Relaxed surfaces of Th2Co2In (P4/mbm)

Miller indices refer to the conventional cell with roughly a = 7.6 Å, c = 3.7 Å. A slab's termination, or an adsorbate's site, needn't be the most stable one. Unless it was free, the lattice is the bulk crystal's, which may come from another functional.

A (201) slab (16 Co, 8 In and 16 Th atoms), relaxed in r2SCAN+rVV10:
40
Lattice="7.485 0 0 0 10.4608 0 0 0 24.8323" pbc="T T F"
Th 4.858 3.062 8.087
Th 6.369 8.292 8.087
Co 6.484 0.846 8.399
Co 4.743 6.077 8.399
In 7.445 5.146 8.537
In 3.782 10.376 8.537
Th 1.15 2.054 8.833
Th 2.593 7.284 8.833
Co 2.964 4.212 9.041
Co 0.778 9.443 9.041
Co 6.544 3.052 10.19
Co 4.683 8.282 10.19
Th 6.195 0.195 10.821
Th 5.033 5.426 10.821
In 3.71 2.34 11.01
In 0.032 7.57 11.01
Th 1.321 4.541 11.522
Th 2.421 9.771 11.522
Co 0.982 1.731 11.716
Co 2.76 6.962 11.716
Co 4.725 0.445 13.116
Co 6.503 5.675 13.116
Th 6.164 2.866 13.31
Th 5.064 8.096 13.31
In 3.775 5.067 13.822
In 7.453 10.297 13.822
Th 2.452 1.981 14.011
Th 1.29 7.211 14.011
Co 0.941 4.355 14.642
Co 2.802 9.585 14.642
Co 4.521 3.194 15.792
Co 6.707 8.425 15.792
Th 4.892 0.123 15.999
Th 6.335 5.353 15.999
In 0.04 2.261 16.295
In 3.703 7.491 16.295
Co 2.742 1.33 16.433
Co 1.001 6.561 16.433
Th 2.627 4.345 16.745
Th 1.116 9.575 16.745

A (211) slab (40 Co, 20 In and 40 Th atoms), relaxed in r2SCAN+rVV10:
100
Lattice="10.4608 0 0 5.105 15.857 0 0 0 27.9611" pbc="T T F"
In 10.418 0.002 7.925
Th 10.203 6.948 8.714
Th 12.587 14.784 8.747
In 7.782 4.477 8.994
In 10.341 12.32 9.015
Th 7.211 13.555 9.03
Th 10.81 3.086 9.111
Th 4.598 5.686 9.077
Co 7.743 7.241 9.073
Th 13.385 10.944 9.139
Co 10.089 15.179 9.089
Co 5.585 11.337 9.227
Co 8.64 1.687 9.296
Co 3.251 3.446 9.275
Th 5.624 1.932 9.374
Th 8.162 9.803 9.446
Co 14.648 13.523 9.379
Co 12.071 5.359 9.526
Co 11.042 9.628 9.567
In 2.58 0.803 10.019
In 5.14 8.757 10.153
Co 5.684 4.071 10.845
Co 8.289 11.981 10.871
Co 6.964 0.241 11.062
Th 12.58 7.725 11.083
Co 9.515 8.083 11.147
Th 15.087 15.664 11.099
In 10.305 5.307 11.548
In 12.893 13.174 11.55
Th 9.799 14.505 11.521
Th 7.234 6.571 11.556
Th 5.437 11.796 11.607
Th 2.861 3.842 11.655
Co 4.442 6.414 11.683
Co 6.999 14.321 11.668
Co 10.859 2.278 11.833
Co 13.449 10.283 11.822
Th 8.129 2.792 11.892
Th 10.701 10.713 11.951
In 5.136 1.718 12.716
In 7.678 9.642 12.755
Th 2.065 0.649 13.498
Th 4.615 8.615 13.549
Co 8.403 4.954 13.645
Co 10.93 12.895 13.679
Co 9.544 0.934 13.82
Co 12.134 8.909 13.806
Th 5.478 4.769 14.001
In 2.427 6.12 13.981
Th 9.837 7.47 13.96
Th 8.032 12.712 14.006
In 4.98 14.048 13.981
Th 12.388 15.384 13.955
Co 5.771 11.305 14.141
Co 3.181 3.33 14.155
Co 6.912 7.285 14.316
Co 9.491 15.201 14.282
Th 10.7 3.624 14.412
Th 13.25 11.59 14.463
In 7.637 2.597 15.206
In 10.179 10.521 15.245
Th 4.614 1.526 16.01
Co 1.866 1.956 16.139
Th 7.186 9.447 16.069
Co 4.456 9.961 16.128
Co 10.873 5.825 16.278
Th 12.454 8.397 16.306
Co 13.421 13.775 16.294
Th 9.878 0.444 16.354
Th 8.081 5.668 16.405
In 5.01 6.932 16.413
Th 10.621 13.592 16.44
In 7.527 14.922 16.411
Co 5.8 4.156 16.815
Th 2.735 4.514 16.879
Co 8.352 11.998 16.899
Th 5.333 12.433 16.862
Co 7.026 0.258 17.09
Co 9.631 8.168 17.116
In 10.175 3.482 17.808
In 12.735 11.437 17.942
Co 4.273 2.611 18.394
Co 3.244 6.88 18.435
Th 7.153 2.436 18.515
Th 9.691 10.307 18.587
Co 5.772 14.573 18.582
Co 9.73 0.902 18.734
Co 12.064 8.793 18.686
Co 6.675 10.552 18.665
Th 1.93 1.295 18.822
Co 7.572 4.998 18.888
Th 10.717 6.553 18.884
Th 4.505 9.153 18.85
Co 10.331 12.917 18.872
Th 13.209 14.541 18.931
In 10.079 15.776 18.946
In 7.533 7.763 18.967
Th 5.112 5.291 19.247
Th 7.833 13.312 19.214
In 4.897 12.238 20.036

A (210) slab (32 Co, 16 In and 32 Th atoms), relaxed in r2SCAN+rVV10:
80
Lattice="3.6538 0 0 0 33.4741 0 0 0 29.0096" pbc="T T F"
In 0 31.23 7.81
Co 0 24.83 8.447
Co 0 7.911 8.638
Th 1.827 26.803 8.578
Th 1.827 9.805 8.753
Co 0 28.642 8.783
Co 0 11.721 8.863
Th 1.827 23.06 9.341
In 0 20.09 9.352
Th 1.827 0.315 9.545
In 0 3.187 9.529
Th 1.827 17.215 9.541
Th 1.827 6.113 9.554
Th 1.827 13.403 9.927
Th 1.827 30.074 10.27
Co 0 15.391 10.692
Co 0 32.159 10.739
In 0 25.221 11.031
Co 0 11.212 11.077
Co 0 22.218 11.139
Co 0 28.125 11.103
In 0 8.315 11.23
Co 0 18.01 11.346
Co 0 5.337 11.36
Co 0 1.167 11.567
Th 1.827 20.089 12.122
Th 1.827 3.225 12.277
Th 1.827 10.589 12.815
In 0 13.375 12.751
Th 1.827 27.31 12.83
Th 1.827 16.13 12.851
Th 1.827 32.884 13.013
In 0 30.085 13.05
Th 1.827 23.46 13.207
Th 1.827 6.641 13.449
Co 0 21.36 13.914
Co 0 25.514 13.861
Co 0 8.716 14.036
Co 0 4.54 14.112
In 0 18.432 14.401
In 0 1.653 14.609
Co 0 15.544 14.898
Co 0 11.368 14.974
Co 0 28.045 15.149
Co 0 32.198 15.096
Th 1.827 13.444 15.561
Th 1.827 30.099 15.802
Th 1.827 20.675 15.996
In 0 23.473 15.96
Th 1.827 3.954 16.159
Th 1.827 9.495 16.195
Th 1.827 26.248 16.18
In 0 6.71 16.258
Th 1.827 16.86 16.733
Th 1.827 33.47 16.888
Co 0 18.917 17.443
Co 0 14.748 17.65
Co 0 2.075 17.664
In 0 11.77 17.78
Co 0 8.872 17.933
Co 0 25.434 17.907
Co 0 31.341 17.871
In 0 28.337 17.978
Co 0 4.694 18.317
Co 0 21.4 18.27
Th 1.827 23.484 18.739
Th 1.827 6.681 19.083
Th 1.827 2.869 19.469
Th 1.827 13.972 19.456
In 0 16.898 19.48
Th 1.827 19.77 19.465
Th 1.827 30.498 19.669
In 0 33.468 19.657
Co 0 8.363 20.147
Co 0 24.917 20.227
Th 1.827 10.279 20.257
Co 0 12.174 20.371
Th 1.827 26.756 20.431
Co 0 28.728 20.563
In 0 22.328 21.2

A (310) slab (20 Co, 10 In and 20 Th atoms), relaxed in r2SCAN+rVV10:
50
Lattice="3.6538 0 0 0 23.6697 0 0 0 26.2155" pbc="T T F"
Co 0 21.277 7.92
Th 1.827 13.467 8.074
In 0 5.021 8.231
Th 1.827 9.553 8.263
In 0 16.409 8.255
Th 1.827 19.412 8.613
Th 1.827 23.296 8.615
Co 0 2.185 8.83
Co 0 7.729 8.791
Co 0 11.568 8.968
Co 0 14.091 9.967
Th 1.827 3.03 10.296
Co 0 18.334 10.293
Co 0 0.382 10.455
Th 1.827 6.756 10.624
In 0 21.299 10.592
In 0 9.455 10.957
Th 1.827 16.091 10.999
Th 1.827 12.159 11.281
Co 0 4.654 11.714
Th 1.827 19.306 12.519
Th 1.827 23.33 12.461
Co 0 7.19 12.743
Co 0 17.124 12.913
In 0 2.367 13.108
In 0 14.202 13.108
Co 0 11.279 13.302
Co 0 21.213 13.473
Th 1.827 9.098 13.697
Th 1.827 5.074 13.755
Co 0 0.08 14.502
Th 1.827 16.245 14.934
Th 1.827 12.312 15.217
In 0 18.949 15.258
In 0 7.105 15.624
Th 1.827 21.647 15.592
Co 0 4.351 15.76
Th 1.827 1.704 15.92
Co 0 10.07 15.923
Co 0 14.312 16.248
Co 0 16.836 17.247
Co 0 2.549 17.385
Co 0 20.675 17.424
Th 1.827 5.107 17.6
Th 1.827 8.992 17.603
In 0 11.995 17.961
Th 1.827 18.851 17.952
In 0 23.383 17.984
Th 1.827 14.937 18.142
Co 0 7.127 18.295

A (210) slab (16 Co, 8 In and 16 Th atoms), relaxed in r2SCAN+rVV10 with the first 15 atoms held:
40
Lattice="3.6538 0 0 0 16.737 0 0 0 28.6505" pbc="T T F"
Th 1.827 3.323 12.265
Th 1.827 10.608 12.806
In 0 13.39 12.831
Th 1.827 16.171 12.856
Th 1.827 6.72 13.397
Co 0 4.583 14.146
Co 0 8.728 14.067
In 0 1.674 14.505
Co 0 11.357 14.943
Co 0 15.502 14.864
Th 1.827 13.365 15.612
Th 1.827 3.914 16.154
In 0 6.695 16.179
Th 1.827 9.476 16.203
Th 1.827 0.025 16.745
In 0 14.584 7.693
Co 0 8.043 8.568
Th 1.827 9.957 8.675
Co 0 11.934 8.734
Th 1.827 0.407 9.454
In 0 3.297 9.507
Th 1.827 6.236 9.493
Th 1.827 13.352 10.075
Co 0 15.467 10.62
Co 0 11.274 11.028
In 0 8.41 11.163
Co 0 5.453 11.31
Co 0 1.235 11.456
Co 0 2.096 17.587
Co 0 14.653 17.655
In 0 11.7 17.835
Co 0 8.794 17.926
Co 0 4.667 18.324
Th 1.827 6.668 19.037
Th 1.827 2.872 19.445
In 0 0.031 19.52
Th 1.827 13.884 19.499
Co 0 8.35 20.163
Th 1.827 10.215 20.306
Co 0 12.132 20.433

A (211) slab (20 Co, 10 In and 20 Th atoms), relaxed in r2SCAN+rVV10 with the first 17 atoms held:
50
Lattice="8.3292 0 0 -3.2057 9.9575 0 0 0 27.1444" pbc="T T F"
Th 3.699 1.58 11.531
Th -0.179 4.916 11.494
In 0.157 8.227 11.512
Co 0.88 2.228 11.835
Co 2.64 9.763 11.777
Th 3.184 6.909 11.93
In 5.124 4.331 12.746
Th 7.063 1.753 13.563
Co 1.038 6.434 13.657
Co 4.401 8.857 13.716
In 1.76 0.435 13.981
Th 2.097 3.746 13.999
Th -1.782 7.082 13.962
Co 4.243 1.971 14.245
Co -0.723 4.394 14.304
Th 1.582 9.075 14.398
In 3.521 6.496 15.215
In 5.116 9.939 7.945
Th -1.338 7.446 8.755
Th 1.469 2.778 9.01
In 1.765 6.087 9.017
Co -0.649 4.698 9.123
Th 2.054 9.376 9.07
Co 3.955 2.089 9.172
Co 4.038 7.742 9.249
Co -0.714 9.818 9.314
Th 4.803 4.772 9.438
In 6.739 2.19 10.053
Co 2.739 4.217 10.934
Co 5.863 6.677 11.077
Th -2.895 9.597 11.127
Th 5.457 3.949 16.038
Co 5.892 1.142 16.253
Co -0.567 8.558 16.293
Th 4.871 9.297 16.318
In 0.176 2.65 16.423
Th 0.471 5.974 16.409
Co 2.577 4.261 16.842
Th 3.197 1.258 16.869
Co 5.91 6.694 17.118
In 1.923 8.665 17.777
Co 4.539 3.336 18.404
Co 0.757 0.986 18.458
Th 3.829 6.078 18.547
Co 4.606 8.805 18.726
Th 6.529 1.496 18.845
Co 1.213 5.664 18.898
Th -1.184 8.189 18.889
In -1.392 4.806 18.953
Th 1.685 3.262 19.258

A (110) slab (12 Co, 6 In and 12 Th atoms), relaxed in r2SCAN+rVV10:
30
Lattice="3.6538 0 0 0 10.5854 0 0 0 31.4981" pbc="T T F"
In 0 0.53 7.89
Th 1.827 8.192 8.806
Co 0 2.699 9.643
Th 1.827 4.516 10.093
Co 0 6.596 10.405
Co 0 9.275 10.373
Th 1.827 0.906 10.583
Co 0 2.521 12.051
Th 1.827 7.833 12.284
In 0 5.184 12.927
In 0 10.508 13.154
Th 1.827 2.591 13.973
Co 0 7.789 14.339
Co 0 1.096 15.749
Co 0 3.818 15.749
Th 1.827 6.016 15.749
Th 1.827 9.611 15.749
Co 0 7.789 17.159
Th 1.827 2.591 17.525
In 0 10.508 18.344
In 0 5.184 18.571
Th 1.827 7.833 19.214
Co 0 2.521 19.447
Th 1.827 0.906 20.915
Co 0 6.596 21.093
Co 0 9.275 21.125
Th 1.827 4.516 21.405
Co 0 2.699 21.855
Th 1.827 8.192 22.692
In 0 0.53 23.608

A (320) slab (20 Co, 10 In and 20 Th atoms), relaxed in r2SCAN+rVV10 with the first 19 atoms held:
50
Lattice="3.6538 0 0 0 26.9877 0 0 0 26.6414" pbc="T T F"
Th 1.827 7.983 11.596
Th 1.827 0.687 11.962
Co 0 10.059 12.011
Co 0 16.88 11.962
In 0 24.912 12.283
Co 0 5.956 12.604
Co 0 12.777 12.554
Th 1.827 22.149 12.603
Th 1.827 14.852 12.97
In 0 3.114 13.321
Th 1.827 18.363 13.672
Co 0 0.272 14.038
Th 1.827 11.067 14.038
Co 0 20.439 14.087
In 0 8.304 14.359
Co 0 23.156 14.63
Th 1.827 5.541 14.679
Co 0 16.336 14.679
Th 1.827 25.232 15.046
Co 0 23.177 8.647
Co 0 19.112 8.748
Th 1.827 21.089 8.804
In 0 8.968 9.098
Th 1.827 24.924 9.41
Th 1.827 17.409 9.913
In 0 14.511 10.237
Co 0 26.786 10.19
Co 0 6.444 10.365
Th 1.827 11.65 10.612
Co 0 2.33 10.662
Th 1.827 4.283 10.655
Co 0 22.512 10.783
In 0 19.753 11.299
In 0 13.465 15.347
Th 1.827 1.756 15.72
Co 0 10.588 15.824
Th 1.827 21.447 15.996
Co 0 3.894 16.351
In 0 18.664 16.407
Co 0 6.55 16.729
Th 1.827 15.834 16.721
Co 0 26.66 16.955
Th 1.827 8.624 17.203
In 0 23.864 17.442
Co 0 14.226 17.85
Th 1.827 12.308 17.99
Th 1.827 4.905 18.073
Co 0 10.423 18.095
In 0 2.105 18.494
Th 1.827 26.345 18.712
